TlSnBr3 (R-3)

TlSnBr3 was built from TlSnCl3 (R-3; itself a constructed crystal) by replacing Cl by Br.

Our DFT code relaxed the cell in rVV10, with our DFT code's soft PAW datasets, plane waves to 420 eV, Gaussian smearing of 0.02 eV. That geometry also served for the hybrid HSE06 (our DFT code).

Computing times, on virtual CPUs of a shared AMD EPYC server
Method | k-points | One run
rVV10 (our DFT code) | 4×4×4 | 22 s on 1 CPU
MVS (VASP) | 4×4×4 | not given
r2SCAN0 (VASP) | 2×2×2 | not given
HSE06 (our DFT code) | 2×2×2 | 45 s on 1 CPU
HSE06+BSE (VASP) | 4×4×4 | not given
One run is the wall time to compute the 10-atom cell from scratch, at fixed geometry with those k-points, plus any analysis of its bands, orbitals and charges, which differs between methods. The time of a method with +BSE in its name includes its semilocal bands and screening, but not the run whose gap it borrows.

The cell's proportions changed by 31% as it relaxed. Spin-orbit coupling is left out of the properties listed below, though the crystal holds Tl. The formation energy's elemental references include the Br2 molecule. The geometry comes from the rVV10 functional, which tends to make lattice constants too large, by up to about 3%.

The crystal is trigonal (R-3). Its primitive cell in POSCAR format:
TlSnBr3
1.0
3.9205 2.2635 7.1708
-3.9205 2.2635 7.1708
0 -4.527 7.1708
Br Sn Tl
6 2 2
Direct
0.0734 0.4731 0.7027
0.9266 0.5269 0.2973
0.4731 0.7027 0.0734
0.5269 0.2973 0.9266
0.7027 0.0734 0.4731
0.2973 0.9266 0.5269
0.6619 0.6619 0.6619
0.3381 0.3381 0.3381
0.8608 0.8608 0.8608
0.1392 0.1392 0.1392

Property | Method and value
Band gap (eV) | rVV10 gives 2.23, HSE06 gives 3.07
Formation energy (eV/atom) | rVV10 gives −1.039
Volume per atom (Å³) | rVV10 gives 38.18
Bulk modulus (GPa) | rVV10 gives 14

In rVV10 the gap is indirect; the valence edge is mainly Br p; the conduction edge is mainly Sn p and Tl p. Local-orbital LDA in the program CP2K disagrees on the volume per atom, giving 34.43 Å³. r2SCAN0 typically makes a semiconductor's gap 0.7 eV too wide. The hybrid r2SCAN0 in the program VASP disagrees on the band gap, giving 3.93 eV. r2SCAN+rVV10 in our DFT code has no result, as its relaxation didn't settle in 14 steps. Excitons were added by the Bethe-Salpeter equation (HSE06+BSE, in VASP), on r2SCAN bands moved rigidly to the gap of HSE06. The equation's k-mesh and limited bands can put its refractive index 5% off, or 10% near the absorption edge. HSE06's gap is often 1 to 3 eV too narrow in a wide-gap crystal, and about 1 eV in a thin film, which puts the excitons too low by as much, and an index up to 15% too high. In HSE06+BSE, the mean refractive index at 589 nm is 2.68.

At 0 K, rVV10 finds no imaginary vibration at the zone centre, though local-orbital LDA in the program CP2K finds almost no stiffness against one strain.